Relaxed structures from a DFT study of these cases:
- tricarbonyl(1,3-cyclohexadiene)ruthenium adsorbed on a full inhibitor layer of acetylacetone (enol) (bound by Hacac → C5H7O2* + ½ H2; 3.4 per nm²) on bare TiN(100)
- the reaction Ru(chd)(CO)3 → Ru(chd)(CO)2* + CO* (Ru(chd)(CO)3 = tricarbonyl(1,3-cyclohexadiene)ruthenium) at a full inhibitor layer of acetylacetone (enol) (bound by Hacac → C5H7O2* + ½ H2; 3.4 per nm²) on bare TiN(100)
- the reaction Ru(chd)(CO)3 → C9H7O3Ru* + H* (by C-H scission, on the surface's metal atoms; Ru(chd)(CO)3 = tricarbonyl(1,3-cyclohexadiene)ruthenium) at a full inhibitor layer of acetylacetone (enol) (bound by Hacac → C5H7O2* + ½ H2; 3.4 per nm²) on bare TiN(100)
- the reaction [C5H7O2]* + Ru(chd)(CO)3 → [C5H7O2]Ru(chd)(CO)2* + CO (Ru(chd)(CO)3 = tricarbonyl(1,3-cyclohexadiene)ruthenium) at a full inhibitor layer of acetylacetone (enol) (bound by Hacac → C5H7O2* + ½ H2; 3.4 per nm²) on bare TiN(100)
- tricarbonyl(1,3-cyclohexadiene)ruthenium adsorbed on a full inhibitor layer of acetylacetone (enol) (bound by Hacac → C5H7O2* + ½ H2; 3.4 per nm²), less one molecule per cell, on bare TiN(100)
- the reaction Ru(chd)(CO)3 → C9H7O3Ru* + H* (by C-H scission, on the surface's metal atoms; Ru(chd)(CO)3 = tricarbonyl(1,3-cyclohexadiene)ruthenium) at a full inhibitor layer of acetylacetone (enol) (bound by Hacac → C5H7O2* + ½ H2; 3.4 per nm²), less one molecule per cell, on bare TiN(100)
- the reaction [C5H7O2]* + Ru(chd)(CO)3 → [C5H7O2]Ru(chd)(CO)2* + CO (Ru(chd)(CO)3 = tricarbonyl(1,3-cyclohexadiene)ruthenium) at a full inhibitor layer of acetylacetone (enol) (bound by Hacac → C5H7O2* + ½ H2; 3.4 per nm²), less one molecule per cell, on bare TiN(100)

They can include metastable forms and reference structures, such as a clean host or a free molecule. Learned potentials proposed many of the starting structures, and made any amorphous part.

A slab (C34H43N80O13RuTi80), relaxed in r2SCAN+rVV10 with the first 80 atoms held:
251
Lattice="13.3585 0 0 0 13.3585 0 0 0 30" pbc="T T F"
N 0 0 6
N 6.679 0 6
Ti 4.676 0.668 6
Ti 11.355 0.668 6
N 2.672 1.336 6
N 9.351 1.336 6
Ti 0.668 2.004 6
Ti 7.347 2.004 6
N 5.343 2.672 6
N 12.023 2.672 6
Ti 3.34 3.34 6
Ti 10.019 3.34 6
N 1.336 4.008 6
N 8.015 4.008 6
Ti 6.011 4.676 6
Ti 12.691 4.676 6
N 4.008 5.343 6
N 10.687 5.343 6
Ti 2.004 6.011 6
Ti 8.683 6.011 6
N 0 6.679 6
N 6.679 6.679 6
Ti 4.676 7.347 6
Ti 11.355 7.347 6
N 2.672 8.015 6
N 9.351 8.015 6
Ti 0.668 8.683 6
Ti 7.347 8.683 6
N 5.343 9.351 6
N 12.023 9.351 6
Ti 3.34 10.019 6
Ti 10.019 10.019 6
N 1.336 10.687 6
N 8.015 10.687 6
Ti 6.011 11.355 6
Ti 12.691 11.355 6
N 4.008 12.023 6
N 10.687 12.023 6
Ti 2.004 12.691 6
Ti 8.683 12.691 6
Ti 0 0 8.112
Ti 6.679 0 8.112
N 4.676 0.668 8.112
N 11.355 0.668 8.112
Ti 2.672 1.336 8.112
Ti 9.351 1.336 8.112
N 0.668 2.004 8.112
N 7.347 2.004 8.112
Ti 5.343 2.672 8.112
Ti 12.023 2.672 8.112
N 3.34 3.34 8.112
N 10.019 3.34 8.112
Ti 1.336 4.008 8.112
Ti 8.015 4.008 8.112
N 6.011 4.676 8.112
N 12.691 4.676 8.112
Ti 4.008 5.343 8.112
Ti 10.687 5.343 8.112
N 2.004 6.011 8.112
N 8.683 6.011 8.112
Ti 0 6.679 8.112
Ti 6.679 6.679 8.112
N 4.676 7.347 8.112
N 11.355 7.347 8.112
Ti 2.672 8.015 8.112
Ti 9.351 8.015 8.112
N 0.668 8.683 8.112
N 7.347 8.683 8.112
Ti 5.343 9.351 8.112
Ti 12.023 9.351 8.112
N 3.34 10.019 8.112
N 10.019 10.019 8.112
Ti 1.336 10.687 8.112
Ti 8.015 10.687 8.112
N 6.011 11.355 8.112
N 12.691 11.355 8.112
Ti 4.008 12.023 8.112
Ti 10.687 12.023 8.112
N 2.004 12.691 8.112
N 8.683 12.691 8.112
N 6.675 0.007 10.235
Ti 11.321 0.647 10.236
Ti 4.639 0.658 10.222
Ti 0.698 2.002 10.221
Ti 7.375 2.015 10.221
N 5.341 2.674 10.234
N 12.02 2.667 10.238
Ti 3.31 3.33 10.228
Ti 9.99 3.333 10.231
Ti 6.046 4.693 10.216
Ti 12.719 4.682 10.216
N 4.007 5.34 10.238
N 10.69 5.344 10.247
Ti 1.97 6.02 10.223
Ti 8.659 6.002 10.211
Ti 4.677 7.349 10.221
Ti 11.39 7.355 10.243
N 9.363 8.018 10.234
Ti 0.681 8.679 10.245
Ti 7.349 8.667 10.205
N 5.337 9.352 10.233
N 12.03 9.351 10.249
Ti 3.313 10.034 10.233
Ti 10.031 10.053 10.236
N 8.012 10.69 10.227
Ti 5.996 11.357 10.219
Ti 2.023 12.678 10.24
Ti 8.702 12.7 10.218
N -0.001 13.354 10.247
N 2.671 1.329 10.268
N 9.351 1.339 10.267
N 1.334 4.007 10.254
N 8.014 4.009 10.253
N -0.001 6.684 10.267
N 6.675 6.684 10.254
N 2.675 8.013 10.255
N 1.334 10.684 10.285
Ti 12.705 11.333 10.254
N 4.009 12.018 10.263
N 10.698 12.023 10.264
Ti 5.338 2.673 12.205
Ti 12.008 2.668 12.21
Ti 4.01 5.349 12.214
Ti 10.684 5.35 12.229
Ti 9.356 8.02 12.206
Ti 5.345 9.346 12.213
Ti 8.005 10.692 12.239
Ti 0.001 13.343 12.222
Ti 6.675 13.355 12.206
N 4.698 0.679 12.329
N 0.652 1.987 12.317
N 7.323 2.003 12.323
N 5.982 4.681 12.309
N 12.665 4.668 12.309
N 2.019 5.989 12.292
N 8.706 6.03 12.312
N 4.689 7.34 12.313
N 0.669 8.68 12.318
N 7.357 8.695 12.305
Ti 12.032 9.358 12.288
N 3.366 10.005 12.319
N 6.026 11.35 12.322
N 1.994 12.686 12.333
N 8.655 12.691 12.312
N 11.371 0.682 12.352
Ti 2.675 1.327 12.42
Ti 9.33 1.338 12.417
N 3.357 3.35 12.358
N 10.034 3.358 12.36
Ti 1.348 3.995 12.381
Ti 8.019 4.02 12.38
Ti 0 6.661 12.414
Ti 6.695 6.691 12.401
N 11.335 7.345 12.372
Ti 2.682 8.001 12.39
N 10.008 10.007 12.357
N 12.698 11.361 12.366
Ti 4.017 12.03 12.409
Ti 10.667 12.029 12.4
Ti 1.374 10.664 12.478
O 1.098 4.053 14.338
O 7.73 4.235 14.34
O 2.711 7.87 14.31
O 2.752 1.283 14.425
O 9.25 1.385 14.431
O 6.715 6.896 14.414
O 4.147 12.077 14.402
O 10.588 12.178 14.407
O 13.347 6.713 14.465
O 1.538 10.549 14.485
O 7.867 10.568 14.548
O 11.876 9.367 14.646
H 12.234 2.133 14.762
H 5.423 2.531 14.826
H 0.549 1.717 15.145
H 13.014 11.87 15.145
H 7.057 1.945 15.151
C 0.141 3.825 15.154
C 6.828 4.078 15.215
C 8.469 9.903 15.274
C 13.095 2.399 15.393
C 6.319 2.689 15.445
C 11.069 9.296 15.465
C 4.523 12.505 15.531
C 11.077 12.681 15.461
C 3.33 1.359 15.556
C 9.747 1.425 15.598
C 13.053 6.219 15.588
C 6.324 6.488 15.555
C 2.596 7.924 15.568
H 3.191 3.484 15.731
O 9.532 6.125 15.652
C 1.909 10.338 15.684
H 9.712 3.55 15.762
C 12.864 4.843 15.847
C 6.271 5.144 15.941
H 2.026 5.925 16.021
H 3.748 6.174 15.968
C 9.426 7.222 15.951
H 5.087 8.165 16.033
H 5.282 10.567 16.033
C 12.354 12.108 15.983
C 4.169 0.38 16.093
C 10.553 0.426 16.146
H 6.468 11.877 16.139
H 1.744 12.435 16.142
C 2.315 9.113 16.241
C 2.813 6.631 16.299
C 5.427 11.604 16.336
H 12.752 2.25 16.418
C 3.07 2.603 16.366
C 9.546 2.683 16.402
H 5.988 2.533 16.472
C 5.874 7.566 16.5
H 13.238 8.15 16.505
H 12.183 11.168 16.513
Ru 9.532 9.047 16.569
H 2.033 2.615 16.711
H 12.288 4.58 16.728
H 6.719 8.236 16.677
C 1.862 11.488 16.662
H 12.844 12.8 16.662
H 8.517 2.753 16.761
H 5.714 4.902 16.84
C 12.906 7.148 16.762
H 4.568 0.58 17.08
H 11.011 0.652 17.1
H 11.865 7.182 17.079
H 3.723 2.67 17.235
H 10.21 2.716 17.265
H 2.413 9.097 17.321
H 2.776 11.518 17.254
H 2.826 6.754 17.382
H 1.036 11.351 17.364
H 5.253 11.71 17.409
H 5.515 7.175 17.451
H 9.106 11.768 17.462
H 0.132 6.779 17.607
C 9.411 10.827 17.911
H 7.312 10.098 18.092
C 8.368 9.893 18.23
H 11.345 11.582 18.463
C 10.248 8.44 18.599
C 8.825 8.615 18.619
H 10.594 7.42 18.745
H 12.147 9.406 18.657
H 8.135 7.795 18.781
C 10.587 10.908 18.864
C 11.169 9.515 19.133
H 10.241 11.363 19.8
H 11.331 9.364 20.208

A slab (C25H35N80O10Ti80), relaxed in r2SCAN+rVV10 with the first 80 atoms held:
230
Lattice="13.3585 0 0 0 13.3585 0 0 0 25" pbc="T T F"
N 0 0 6
N 6.679 0 6
Ti 4.676 0.668 6
Ti 11.355 0.668 6
N 2.672 1.336 6
N 9.351 1.336 6
Ti 0.668 2.004 6
Ti 7.347 2.004 6
N 5.343 2.672 6
N 12.023 2.672 6
Ti 3.34 3.34 6
Ti 10.019 3.34 6
N 1.336 4.008 6
N 8.015 4.008 6
Ti 6.011 4.676 6
Ti 12.691 4.676 6
N 4.008 5.343 6
N 10.687 5.343 6
Ti 2.004 6.011 6
Ti 8.683 6.011 6
N 0 6.679 6
N 6.679 6.679 6
Ti 4.676 7.347 6
Ti 11.355 7.347 6
N 2.672 8.015 6
N 9.351 8.015 6
Ti 0.668 8.683 6
Ti 7.347 8.683 6
N 5.343 9.351 6
N 12.023 9.351 6
Ti 3.34 10.019 6
Ti 10.019 10.019 6
N 1.336 10.687 6
N 8.015 10.687 6
Ti 6.011 11.355 6
Ti 12.691 11.355 6
N 4.008 12.023 6
N 10.687 12.023 6
Ti 2.004 12.691 6
Ti 8.683 12.691 6
Ti 0 0 8.112
Ti 6.679 0 8.112
N 4.676 0.668 8.112
N 11.355 0.668 8.112
Ti 2.672 1.336 8.112
Ti 9.351 1.336 8.112
N 0.668 2.004 8.112
N 7.347 2.004 8.112
Ti 5.343 2.672 8.112
Ti 12.023 2.672 8.112
N 3.34 3.34 8.112
N 10.019 3.34 8.112
Ti 1.336 4.008 8.112
Ti 8.015 4.008 8.112
N 6.011 4.676 8.112
N 12.691 4.676 8.112
Ti 4.008 5.343 8.112
Ti 10.687 5.343 8.112
N 2.004 6.011 8.112
N 8.683 6.011 8.112
Ti 0 6.679 8.112
Ti 6.679 6.679 8.112
N 4.676 7.347 8.112
N 11.355 7.347 8.112
Ti 2.672 8.015 8.112
Ti 9.351 8.015 8.112
N 0.668 8.683 8.112
N 7.347 8.683 8.112
Ti 5.343 9.351 8.112
Ti 12.023 9.351 8.112
N 3.34 10.019 8.112
N 10.019 10.019 8.112
Ti 1.336 10.687 8.112
Ti 8.015 10.687 8.112
N 6.011 11.355 8.112
N 12.691 11.355 8.112
Ti 4.008 12.023 8.112
Ti 10.687 12.023 8.112
N 2.004 12.691 8.112
N 8.683 12.691 8.112
N 0.001 0.002 10.247
N 6.679 0.006 10.24
Ti 11.324 0.65 10.225
Ti 4.644 0.662 10.215
Ti 0.697 2.008 10.235
Ti 7.376 2.014 10.23
N 5.344 2.675 10.236
N 12.024 2.669 10.24
Ti 3.308 3.339 10.229
Ti 9.99 3.334 10.232
Ti 6.046 4.692 10.225
Ti 12.726 4.682 10.223
N 4.007 5.343 10.243
N 10.688 5.339 10.243
Ti 1.976 6.021 10.23
Ti 8.654 5.996 10.22
Ti 11.377 7.341 10.223
Ti 4.67 7.352 10.231
N 9.357 8.013 10.236
Ti 0.686 8.673 10.228
Ti 7.34 8.655 10.208
N 5.336 9.352 10.237
N 12.027 9.35 10.239
Ti 3.315 10.027 10.228
Ti 10.024 10.045 10.206
N 8.008 10.688 10.234
Ti 5.989 11.361 10.221
Ti 12.694 11.352 10.233
Ti 2.027 12.68 10.231
Ti 8.711 12.704 10.214
N 2.672 1.334 10.263
N 9.354 1.338 10.26
N 1.336 4.01 10.27
N 8.015 4.006 10.269
N 6.671 6.681 10.259
N 13.356 6.683 10.263
N 2.674 8.015 10.266
N 1.33 10.687 10.268
N 4.009 12.018 10.26
N 10.695 12.021 10.258
Ti 5.354 2.674 12.207
Ti 12.028 2.668 12.213
Ti 10.686 5.349 12.218
Ti 4.011 5.355 12.219
Ti 9.346 8.019 12.21
Ti 5.347 9.35 12.221
Ti 12.014 9.356 12.224
Ti 8.016 10.685 12.208
Ti 0.002 13.345 12.228
Ti 6.683 13.354 12.22
N 4.704 0.672 12.297
N 11.38 0.669 12.321
N 3.357 3.348 12.335
N 10.038 3.348 12.342
N 5.988 4.674 12.331
N 12.666 4.668 12.327
N 2.018 6.007 12.31
N 8.704 6.022 12.326
N 4.677 7.351 12.331
N 0.65 8.691 12.302
N 7.354 8.707 12.338
N 3.353 10.019 12.301
N 10.005 9.999 12.331
N 6.035 11.35 12.347
N 12.686 11.356 12.342
N 1.992 12.697 12.322
N 8.658 12.678 12.32
Ti 2.67 1.346 12.387
Ti 9.344 1.341 12.391
N 0.655 1.989 12.366
N 7.33 1.99 12.356
Ti 1.337 4.016 12.432
Ti 8.01 4.016 12.432
Ti 0 6.68 12.416
Ti 6.683 6.681 12.415
N 11.328 7.357 12.353
Ti 2.665 8.02 12.427
Ti 1.327 10.678 12.431
Ti 3.997 12.026 12.392
Ti 10.664 12.023 12.403
O 3.005 1.233 14.403
O 9.604 1.185 14.376
O 1.243 4.073 14.421
O 7.892 4.057 14.421
O 6.751 6.724 14.379
O 13.333 6.666 14.373
O 2.673 8.066 14.377
O 1.382 10.629 14.385
O 10.607 11.886 14.413
O 4.132 11.982 14.403
H 11.894 2.954 14.846
H 5.266 3.223 14.817
C 4.023 1.481 15.117
H 3.55 3.577 15.102
C 10.535 1.345 15.223
H 10.249 3.474 15.212
C 4.839 12.487 15.33
C 4.373 2.925 15.388
H 6.372 11.015 15.367
C 11.015 2.748 15.475
C 11.03 12.29 15.539
C 0.779 4.086 15.605
C 13.135 6.391 15.592
C 6.904 6.593 15.632
C 2.75 8.308 15.619
C 1.802 10.635 15.585
C 4.855 0.488 15.666
C 7.618 4.188 15.653
H 0.737 1.961 15.812
H 2.17 12.705 15.818
C 11.129 0.279 15.914
H 7.714 2.066 15.899
H 11.54 7.76 15.944
H 4.093 6.684 15.974
H 12.225 10.586 16
H 5.816 8.372 16.108
C 5.713 11.522 16.079
C 0.114 5.17 16.195
C 2.398 9.53 16.214
C 7.228 5.389 16.267
H 7.561 8.515 16.26
C 1.608 11.922 16.334
H 0.558 12.22 16.293
H 5.587 0.808 16.397
C 0.986 2.835 16.419
H 4.644 3.078 16.435
C 12.491 7.478 16.407
C 6.713 7.846 16.443
H 13.137 8.361 16.383
H 11.356 2.89 16.501
C 7.767 2.961 16.519
C 3.249 7.171 16.47
H 5.074 10.752 16.523
C 11.464 11.204 16.484
H 2.455 6.422 16.556
H 2.04 2.731 16.687
H 10.607 10.555 16.682
H 11.712 0.513 16.797
H 6.31 11.999 16.855
H 8.742 2.963 17.016
H 13.192 5.054 17.234
H 0.395 2.839 17.334
H 7.006 2.933 17.301
H 7.176 5.38 17.349
H 2.599 9.628 17.274
H 12.32 7.186 17.442
H 11.846 11.586 17.429
H 1.93 11.86 17.373
H 3.54 7.49 17.47
H 6.649 7.65 17.513

A slab (C34H43N80O13RuTi80), relaxed in r2SCAN+rVV10 with the first 80 atoms held:
251
Lattice="13.3585 0 0 0 13.3585 0 0 0 30" pbc="T T F"
N 0 0 6
N 6.679 0 6
Ti 4.676 0.668 6
Ti 11.355 0.668 6
N 2.672 1.336 6
N 9.351 1.336 6
Ti 0.668 2.004 6
Ti 7.347 2.004 6
N 5.343 2.672 6
N 12.023 2.672 6
Ti 3.34 3.34 6
Ti 10.019 3.34 6
N 1.336 4.008 6
N 8.015 4.008 6
Ti 6.011 4.676 6
Ti 12.691 4.676 6
N 4.008 5.343 6
N 10.687 5.343 6
Ti 2.004 6.011 6
Ti 8.683 6.011 6
N 0 6.679 6
N 6.679 6.679 6
Ti 4.676 7.347 6
Ti 11.355 7.347 6
N 2.672 8.015 6
N 9.351 8.015 6
Ti 0.668 8.683 6
Ti 7.347 8.683 6
N 5.343 9.351 6
N 12.023 9.351 6
Ti 3.34 10.019 6
Ti 10.019 10.019 6
N 1.336 10.687 6
N 8.015 10.687 6
Ti 6.011 11.355 6
Ti 12.691 11.355 6
N 4.008 12.023 6
N 10.687 12.023 6
Ti 2.004 12.691 6
Ti 8.683 12.691 6
Ti 0 0 8.112
Ti 6.679 0 8.112
N 4.676 0.668 8.112
N 11.355 0.668 8.112
Ti 2.672 1.336 8.112
Ti 9.351 1.336 8.112
N 0.668 2.004 8.112
N 7.347 2.004 8.112
Ti 5.343 2.672 8.112
Ti 12.023 2.672 8.112
N 3.34 3.34 8.112
N 10.019 3.34 8.112
Ti 1.336 4.008 8.112
Ti 8.015 4.008 8.112
N 6.011 4.676 8.112
N 12.691 4.676 8.112
Ti 4.008 5.343 8.112
Ti 10.687 5.343 8.112
N 2.004 6.011 8.112
N 8.683 6.011 8.112
Ti 0 6.679 8.112
Ti 6.679 6.679 8.112
N 4.676 7.347 8.112
N 11.355 7.347 8.112
Ti 2.672 8.015 8.112
Ti 9.351 8.015 8.112
N 0.668 8.683 8.112
N 7.347 8.683 8.112
Ti 5.343 9.351 8.112
Ti 12.023 9.351 8.112
N 3.34 10.019 8.112
N 10.019 10.019 8.112
Ti 1.336 10.687 8.112
Ti 8.015 10.687 8.112
N 6.011 11.355 8.112
N 12.691 11.355 8.112
Ti 4.008 12.023 8.112
Ti 10.687 12.023 8.112
N 2.004 12.691 8.112
N 8.683 12.691 8.112
N 13.356 0 10.244
Ti 4.643 0.651 10.218
Ti 11.316 0.659 10.232
Ti 0.698 2.006 10.217
Ti 7.381 2 10.222
N 5.344 2.669 10.232
N 12.017 2.676 10.24
Ti 3.31 3.329 10.22
Ti 9.987 3.36 10.242
Ti 6.048 4.683 10.204
Ti 12.697 4.699 10.236
N 4.007 5.338 10.23
Ti 1.972 6.012 10.22
Ti 8.689 6.04 10.233
N 6.673 6.684 10.234
Ti 4.664 7.354 10.215
Ti 0.682 8.668 10.243
Ti 7.396 8.663 10.21
N 5.346 9.348 10.234
N 12.033 9.35 10.245
Ti 3.309 10.037 10.226
N 8.016 10.688 10.244
Ti 6.011 11.35 10.229
Ti 12.699 11.341 10.246
Ti 2.025 12.679 10.23
Ti 8.709 12.679 10.23
N 6.681 13.357 10.239
N 2.672 1.328 10.264
N 9.353 1.341 10.264
N 1.326 4.008 10.252
N 8.014 4.016 10.26
N 10.687 5.348 10.256
N 13.346 6.685 10.277
Ti 11.338 7.361 10.269
N 2.672 8.012 10.253
N 9.362 8.022 10.263
Ti 10.022 10.015 10.251
N 1.332 10.684 10.276
N 4.015 12.015 10.26
N 10.698 12.017 10.272
Ti 5.336 2.666 12.198
Ti 12.007 2.68 12.211
Ti 4.006 5.344 12.203
Ti 5.334 9.35 12.208
Ti 0.007 13.35 12.217
Ti 6.682 13.348 12.215
N 4.704 0.671 12.323
N 11.375 0.687 12.342
N 0.654 1.986 12.312
N 7.323 2.001 12.332
N 3.361 3.344 12.348
N 10.025 3.361 12.348
N 5.976 4.668 12.286
N 12.667 4.667 12.318
Ti 10.652 5.385 12.339
N 2.015 5.987 12.292
N 8.664 6.022 12.265
Ti 6.693 6.689 12.342
N 4.677 7.338 12.304
N 11.369 7.371 12.33
N 0.678 8.678 12.299
N 7.322 8.677 12.272
Ti 12.042 9.361 12.282
N 3.365 10.003 12.31
N 10.058 10.033 12.314
Ti 8.026 10.667 12.321
N 6.03 11.344 12.328
N 12.709 11.371 12.344
N 1.996 12.688 12.32
N 8.667 12.69 12.319
Ti 2.682 1.32 12.416
Ti 9.333 1.348 12.413
Ti 1.356 3.976 12.384
Ti 7.999 4.005 12.392
Ti 0.017 6.636 12.435
Ti 2.677 8.002 12.395
Ti 4.015 12.026 12.405
Ti 10.682 12.057 12.433
Ti 1.376 10.677 12.462
Ti 9.314 8.05 12.769
O 1.167 3.973 14.324
O 6.716 6.763 14.284
O 2.659 7.893 14.318
O 2.805 1.254 14.42
O 9.333 1.401 14.402
O 7.705 4.217 14.355
O 1.522 10.592 14.446
O 4.113 12.044 14.377
O 10.651 12.166 14.409
O 10.393 5.633 14.513
O 0.003 6.602 14.464
C 8.697 9.426 14.474
O 8.049 10.457 14.477
C 9.925 6.748 14.555
O 12.251 9.365 14.56
H 12.349 2.046 14.8
H 5.543 2.41 14.978
C 11.291 8.934 15.068
H 0.661 1.623 15.171
C 0.253 3.733 15.19
H 7.203 1.969 15.34
C 6.818 4.078 15.25
C 13.212 2.306 15.43
C 6.194 6.465 15.398
C 3.401 1.319 15.542
H 4.775 8.024 15.51
C 4.548 12.445 15.498
C 9.841 1.46 15.564
C 6.415 2.677 15.589
H 9.933 3.594 15.633
C 13.146 6.124 15.614
C 2.52 7.969 15.576
H 12.819 11.566 15.631
C 10.98 12.587 15.56
H 3.254 3.443 15.736
Ru 9.678 8.3 15.723
C 1.851 10.395 15.656
H 6.289 11.235 15.667
C 13.026 4.747 15.917
C 6.166 5.153 15.884
H 3.627 6.189 15.98
C 4.246 0.331 16.062
H 1.916 5.994 16.133
C 5.61 7.647 16.101
H 6.361 8.431 16.066
H 1.561 12.484 16.08
C 10.539 0.41 16.163
C 2.237 9.169 16.229
C 9.738 2.762 16.311
C 2.729 6.691 16.338
C 5.401 11.473 16.259
C 11.99 11.778 16.305
C 3.154 2.556 16.366
H 4.842 10.54 16.386
H 12.877 2.152 16.456
H 0.066 8.032 16.54
H 6.098 2.57 16.626
H 11.567 10.815 16.587
C 1.781 11.56 16.612
H 2.126 2.555 16.736
H 8.728 2.904 16.702
H 12.481 4.493 16.819
H 5.581 4.942 16.771
C 12.979 7.066 16.76
H 11.91 7.215 16.911
H 4.673 0.53 17.037
H 5.29 7.466 17.126
H 2.726 11.673 17.143
H 10.921 0.6 17.157
H 3.825 2.619 17.221
H 10.431 2.791 17.151
H 7.64 6.852 17.208
H 7.404 9.439 17.153
H 5.707 11.853 17.233
H 12.342 12.291 17.197
H 2.306 9.16 17.312
H 9.469 10.735 17.302
H 2.795 6.85 17.415
C 8.459 7.522 17.416
C 8.331 8.937 17.394
H 1.014 11.38 17.367
C 9.534 9.674 17.53
H 9.967 6.003 17.551
H 0.047 6.647 17.671
C 9.782 7.068 17.673
H 11.581 9.527 18.175
C 10.583 9.268 18.541
C 10.498 7.767 18.818
H 11.488 7.345 18.989
H 10.438 9.842 19.466
H 9.925 7.591 19.736
